Relaxed structures from a DFT study of the step O-H* + HfI4 → O-HfI3* + HI on hydroxylated α-Al2O3(0001), with 15.3 bridging OH per nm²

They can include metastable forms, forms that only their symmetry keeps from distorting, and reference structures, such as a clean host or a free molecule. Many lattices were held, and may come from another functional. Learned potentials proposed many of the starting structures, and made any amorphous part.

A slab (49 Al, 20 H, 1 Hf, 3 I and 84 O atoms), relaxed in r2SCAN+rVV10 with the first 35 atoms held:
157
Lattice="12.5758 0 0 -6.2879 10.891 0 0 0 20" pbc="T T F"
Al 0.001 0 4.75
Al 8.085 1.556 4.75
Al 3.594 3.112 4.75
Al -0.897 4.668 4.75
Al 7.187 6.224 4.75
Al 2.696 7.78 4.75
Al -1.796 9.335 4.75
O 11.002 0.59 4.887
O 1.299 1.069 4.887
O 3.871 1.453 4.887
O 6.511 2.146 4.887
O 9.383 2.625 4.887
O -0.621 3.009 4.887
O 2.019 3.702 4.887
O 4.892 4.181 4.887
O 7.464 4.565 4.887
O -2.472 5.258 4.887
O 0.401 5.737 4.887
O 2.972 6.121 4.887
O 5.612 6.814 4.887
O -4.091 7.293 4.887
O -1.519 7.677 4.887
O 1.121 8.369 4.887
O 3.994 8.848 4.887
O 6.565 9.233 4.887
O -3.37 9.925 4.887
O -0.498 10.404 4.887
O 2.074 10.789 4.887
Al 5.391 1.038 5.752
Al 0.899 2.594 5.752
Al 8.984 4.149 5.752
Al 4.492 5.705 5.752
Al 0.001 7.261 5.752
Al -4.491 8.817 5.752
Al 3.594 10.373 5.752
Al 2.695 0.516 6.03
Al 10.778 2.072 6.029
Al 6.291 3.63 6.029
Al 1.798 5.189 6.024
Al -2.696 6.745 6.028
Al 5.391 8.299 6.03
Al 0.899 9.855 6.031
O 4.276 0.068 7.031
O 6.788 0.559 7.029
O 9.599 0.933 7.032
O -0.217 1.623 7.034
O 2.294 2.115 7.028
O 5.11 2.489 7.027
O 7.87 3.176 7.032
O 10.38 3.665 7.024
O 0.614 4.042 7.03
O 3.379 4.731 7.028
O 5.891 5.223 7.028
O 8.7 5.598 7.026
O -1.115 6.29 7.021
O 1.401 6.783 7.027
O 4.21 7.155 7.023
O 6.972 7.847 7.026
O -3.094 8.34 7.023
O -0.284 8.713 7.028
O 2.478 9.406 7.029
O 4.99 9.896 7.03
O -4.775 10.268 7.026
Al 8.087 1.552 7.909
Al 3.6 3.106 7.886
Al -0.909 4.666 7.88
Al 7.193 6.227 7.903
Al 2.702 7.791 7.904
Al -1.802 9.335 7.909
Al 6.289 10.886 7.905
Al 4.514 5.708 8.346
Al -0.01 7.282 8.348
Al 5.393 1.029 8.364
Al 0.887 2.578 8.354
Al 8.973 4.145 8.362
Al -4.494 8.818 8.361
Al 3.592 10.375 8.372
O 8.361 0.122 9.221
O 11.186 0.487 9.234
O 1.11 0.955 9.208
O 3.864 1.677 9.205
O 6.693 2.036 9.216
O 9.2 2.522 9.226
O -0.617 3.235 9.228
O 2.205 3.597 9.207
O 4.695 4.077 9.226
O 7.457 4.788 9.213
O -2.288 5.143 9.198
O 0.207 5.63 9.185
O 2.987 6.339 9.187
O 5.807 6.707 9.197
O 8.301 7.185 9.209
O -1.531 7.897 9.199
O 1.311 8.242 9.217
O 3.801 8.738 9.212
O 6.56 9.457 9.21
O -3.188 9.812 9.216
O -0.683 10.29 9.216
Al 1.803 5.218 9.975
Al -2.699 6.741 10.136
Al 5.385 8.295 10.142
Al 2.691 0.512 10.15
Al 10.767 2.074 10.171
Al 6.298 3.63 10.157
Al 0.902 9.845 10.156
Al 3.601 3.097 10.448
Al -0.922 4.692 10.435
Al 12.564 0.004 10.473
Al 8.051 1.571 10.481
Al 7.164 6.245 10.47
Al 2.66 7.775 10.502
Al -1.815 9.353 10.483
O 6.922 0.438 11.347
O -0.38 1.565 11.317
O 2.417 2.043 11.304
O 5.117 2.66 11.319
O 6.001 5.127 11.32
O 8.705 5.762 11.309
O -1.301 6.201 11.328
O 4.226 7.322 11.273
O -0.269 8.856 11.291
O -4.763 10.442 11.322
H 4.81 0.598 11.423
O 9.585 1.129 11.358
O 7.655 3.101 11.374
H 0.833 3.283 11.374
O -2.008 3.578 11.365
H 8.388 3.738 11.407
O 0.69 4.259 11.354
O 3.19 4.632 11.417
H 3.985 5.215 11.414
O 1.6 6.558 11.366
H -0.605 6.88 11.362
O 6.763 7.764 11.364
O -2.934 8.212 11.358
H 7.517 8.375 11.404
O 2.256 9.296 11.38
O 5.138 9.78 11.356
H 3.025 9.887 11.447
O -2.233 10.88 11.364
H 7.225 0.158 12.214
H 2.569 1.86 12.236
H 5.274 2.856 12.244
H 6.215 4.945 12.24
H 8.865 6.001 12.224
H 4.403 7.351 12.218
H -2.578 7.96 12.216
H -0.063 8.877 12.231
H 5.463 9.458 12.202
H -4.553 10.622 12.239
H 9.644 1.437 12.264
H -0.416 1.616 12.277
H -1.736 3.464 12.281
Hf 1.702 5.384 12.921
I 0.899 2.998 14.373
I 4.021 5.807 14.44
I 0.133 7.092 14.465

A slab (49 Al, 20 H, 1 Hf, 3 I and 84 O atoms), relaxed in rev-vdW-DF2 with the first 35 atoms held:
157
Lattice="12.5758 0 0 -6.2879 10.891 0 0 0 20" pbc="T T F"
Al 0.001 0 4.75
Al 8.085 1.556 4.75
Al 3.594 3.112 4.75
Al -0.897 4.668 4.75
Al 7.187 6.224 4.75
Al 2.696 7.78 4.75
Al -1.796 9.335 4.75
O 11.002 0.59 4.887
O 1.299 1.069 4.887
O 3.871 1.453 4.887
O 6.511 2.146 4.887
O 9.383 2.625 4.887
O -0.621 3.009 4.887
O 2.019 3.702 4.887
O 4.892 4.181 4.887
O 7.464 4.565 4.887
O -2.472 5.258 4.887
O 0.401 5.737 4.887
O 2.972 6.121 4.887
O 5.612 6.814 4.887
O -4.091 7.293 4.887
O -1.519 7.677 4.887
O 1.121 8.369 4.887
O 3.994 8.848 4.887
O 6.565 9.233 4.887
O -3.37 9.925 4.887
O -0.498 10.404 4.887
O 2.074 10.789 4.887
Al 5.391 1.038 5.752
Al 0.899 2.594 5.752
Al 8.984 4.149 5.752
Al 4.492 5.705 5.752
Al 0.001 7.261 5.752
Al -4.491 8.817 5.752
Al 3.594 10.373 5.752
Al 1.797 5.189 6.047
Al -2.696 6.745 6.05
Al 2.695 0.516 6.052
Al 10.778 2.072 6.052
Al 6.291 3.63 6.051
Al 5.391 8.299 6.053
Al 0.899 9.855 6.053
O 2.294 2.112 7.049
O 5.111 2.49 7.049
O 10.38 3.662 7.046
O 3.377 4.732 7.049
O 5.892 5.222 7.049
O 8.702 5.599 7.047
O -1.117 6.291 7.043
O 1.401 6.781 7.049
O 4.212 7.157 7.045
O 6.97 7.848 7.048
O -3.094 8.338 7.045
O -0.283 8.714 7.049
O -4.774 10.269 7.048
O 4.274 0.069 7.053
O 6.789 0.556 7.051
O 9.601 0.934 7.054
O -0.22 1.623 7.056
O 7.868 3.177 7.054
O 0.616 4.043 7.051
O 2.476 9.406 7.051
O 4.991 9.894 7.053
Al 8.087 1.552 7.94
Al 3.599 3.106 7.916
Al -0.909 4.665 7.912
Al 7.194 6.227 7.933
Al 2.702 7.791 7.935
Al -1.802 9.335 7.939
Al 6.289 10.886 7.937
Al 5.392 1.029 8.396
Al 0.887 2.578 8.386
Al 8.973 4.145 8.394
Al 4.514 5.708 8.377
Al -0.01 7.28 8.38
Al -4.493 8.818 8.394
Al 3.592 10.375 8.404
O 3.862 1.675 9.249
O 2.205 3.597 9.249
O -2.288 5.144 9.243
O 0.209 5.629 9.227
O 2.987 6.339 9.231
O 5.806 6.71 9.24
O -1.532 7.896 9.243
O 8.359 0.121 9.265
O 11.185 0.488 9.279
O 1.112 0.955 9.254
O 6.692 2.037 9.26
O 9.201 2.521 9.27
O -0.62 3.232 9.272
O 4.698 4.076 9.268
O 7.456 4.787 9.257
O 8.303 7.185 9.254
O 1.31 8.245 9.259
O 3.803 8.739 9.257
O 6.559 9.456 9.256
O -3.188 9.814 9.26
O -0.681 10.29 9.26
Al 1.804 5.217 10.034
Al 2.692 0.513 10.204
Al 10.766 2.074 10.225
Al 6.298 3.63 10.21
Al -2.697 6.739 10.19
Al 5.385 8.295 10.197
Al 0.903 9.844 10.208
Al 12.563 0.004 10.534
Al 8.049 1.571 10.541
Al 3.601 3.101 10.506
Al -0.919 4.691 10.496
Al 7.163 6.247 10.529
Al -1.815 9.354 10.543
Al 2.659 7.777 10.562
O 4.228 7.305 11.34
O 6.907 0.438 11.416
O 9.587 1.115 11.426
O -0.368 1.577 11.384
O 2.403 2.05 11.373
O 5.12 2.644 11.385
O 7.66 3.108 11.444
H 0.849 3.256 11.434
O -2.02 3.581 11.436
O 0.696 4.245 11.419
O 5.985 5.13 11.386
O 8.707 5.745 11.377
O -1.292 6.209 11.397
O 1.585 6.562 11.433
H -0.587 6.898 11.416
O 6.769 7.772 11.435
O -2.947 8.213 11.427
O -0.264 8.835 11.355
O 5.125 9.783 11.429
O -4.759 10.428 11.39
O -2.227 10.887 11.436
H 4.826 0.613 11.491
H 8.402 3.755 11.475
O 3.199 4.645 11.48
H 4.004 5.237 11.472
H 7.535 8.389 11.471
O 2.263 9.304 11.451
H 3.044 9.901 11.514
H 7.229 0.15 12.287
H 9.642 1.439 12.338
H 2.57 1.864 12.314
H 5.276 2.86 12.318
H 6.208 4.945 12.315
H 8.865 6 12.299
H 4.396 7.356 12.297
H -2.578 7.955 12.29
H -0.062 8.879 12.307
H 5.467 9.451 12.276
H -4.547 10.623 12.315
H -0.418 1.618 12.356
H -1.729 3.462 12.357
Hf 1.696 5.385 12.999
I 0.857 3.004 14.449
I 4.025 5.781 14.521
I 0.158 7.121 14.553

A slab (49 Al, 20 H, 1 Hf, 3 I and 84 O atoms), relaxed in PBEsol with the first 35 atoms held:
157
Lattice="12.5758 0 0 -6.2879 10.891 0 0 0 20" pbc="T T F"
Al 0.001 0 4.75
Al 8.085 1.556 4.75
Al 3.594 3.112 4.75
Al -0.897 4.668 4.75
Al 7.187 6.224 4.75
Al 2.696 7.78 4.75
Al -1.796 9.335 4.75
O 11.002 0.59 4.887
O 1.299 1.069 4.887
O 3.871 1.453 4.887
O 6.511 2.146 4.887
O 9.383 2.625 4.887
O -0.621 3.009 4.887
O 2.019 3.702 4.887
O 4.892 4.181 4.887
O 7.464 4.565 4.887
O -2.472 5.258 4.887
O 0.401 5.737 4.887
O 2.972 6.121 4.887
O 5.612 6.814 4.887
O -4.091 7.293 4.887
O -1.519 7.677 4.887
O 1.121 8.369 4.887
O 3.994 8.848 4.887
O 6.565 9.233 4.887
O -3.37 9.925 4.887
O -0.498 10.404 4.887
O 2.074 10.789 4.887
Al 5.391 1.038 5.752
Al 0.899 2.594 5.752
Al 8.984 4.149 5.752
Al 4.492 5.705 5.752
Al 0.001 7.261 5.752
Al -4.491 8.817 5.752
Al 3.594 10.373 5.752
Al 2.695 0.516 6.044
Al 10.778 2.072 6.044
Al 6.291 3.629 6.042
Al 1.797 5.189 6.038
Al -2.696 6.745 6.041
Al 5.392 8.299 6.045
Al 0.899 9.855 6.045
O 4.274 0.069 7.044
O 6.787 0.556 7.042
O 9.602 0.934 7.045
O -0.219 1.624 7.046
O 2.293 2.112 7.039
O 5.112 2.488 7.039
O 7.868 3.177 7.045
O 10.379 3.663 7.036
O 0.617 4.042 7.041
O 3.378 4.733 7.039
O 5.891 5.222 7.039
O 8.702 5.598 7.038
O -1.116 6.292 7.033
O 1.4 6.781 7.039
O 4.213 7.156 7.034
O 6.971 7.849 7.038
O -3.095 8.338 7.035
O -0.283 8.713 7.039
O 2.477 9.408 7.041
O 4.99 9.895 7.044
O -4.773 10.268 7.038
Al 8.088 1.551 7.926
Al 3.599 3.106 7.9
Al -0.909 4.665 7.897
Al 7.194 6.227 7.918
Al 2.702 7.792 7.919
Al -1.802 9.334 7.925
Al -6.286 10.886 7.923
Al 5.392 1.028 8.381
Al 0.886 2.578 8.371
Al 8.973 4.145 8.379
Al 4.515 5.708 8.361
Al -0.01 7.281 8.364
Al -4.494 8.818 8.378
Al 3.594 10.376 8.39
O 8.361 0.124 9.244
O 1.113 0.953 9.233
O 3.861 1.677 9.23
O 6.692 2.036 9.24
O 2.207 3.597 9.226
O 4.697 4.076 9.246
O 7.455 4.789 9.237
O -2.287 5.143 9.224
O 0.207 5.629 9.206
O 2.988 6.342 9.208
O 5.806 6.709 9.22
O 8.301 7.184 9.233
O -1.532 7.896 9.222
O 1.312 8.245 9.237
O 3.803 8.738 9.238
O 6.56 9.457 9.235
O -3.187 9.811 9.241
O -0.682 10.288 9.241
O 11.187 0.489 9.262
O 9.2 2.522 9.251
O -0.619 3.235 9.251
Al 1.806 5.219 10.002
Al 2.692 0.511 10.179
Al 10.767 2.076 10.205
Al 6.297 3.63 10.183
Al -2.698 6.738 10.162
Al 5.385 8.295 10.173
Al 0.903 9.845 10.182
Al 12.563 0.003 10.509
Al 8.048 1.574 10.515
Al 3.601 3.101 10.478
Al -0.917 4.693 10.47
Al 7.161 6.247 10.502
Al 2.661 7.78 10.533
Al -1.816 9.354 10.519
O 2.396 2.054 11.342
O 8.704 5.742 11.345
O 4.227 7.306 11.311
O -0.265 8.833 11.326
O 6.91 0.435 11.386
H 4.825 0.616 11.45
O 9.585 1.12 11.397
O -0.372 1.571 11.354
O 5.118 2.643 11.353
O 7.655 3.112 11.412
H 0.876 3.256 11.388
O -2.009 3.58 11.413
H 8.394 3.768 11.433
O 0.707 4.247 11.381
O 3.202 4.646 11.448
O 5.981 5.129 11.355
H 4.014 5.235 11.438
O -1.293 6.211 11.369
O 1.588 6.562 11.396
H -0.591 6.907 11.374
O 6.769 7.772 11.406
O -2.943 8.206 11.401
H 7.537 8.392 11.427
O 2.261 9.308 11.418
O 5.128 9.777 11.397
O -4.758 10.425 11.357
O -2.232 10.889 11.403
H 3.047 9.903 11.471
H 7.263 0.121 12.236
H -2.537 7.925 12.241
H 5.493 9.423 12.226
H 9.644 1.471 12.299
H -0.363 1.66 12.326
H 2.554 1.876 12.286
H 5.277 2.873 12.281
H -1.678 3.445 12.32
H 6.212 4.936 12.28
H 8.864 6.017 12.26
H 4.392 7.327 12.271
H -0.048 8.849 12.277
H -4.535 10.626 12.278
Hf 1.706 5.379 12.943
I 0.818 3.025 14.376
I 4.015 5.752 14.468
I 0.219 7.124 14.505
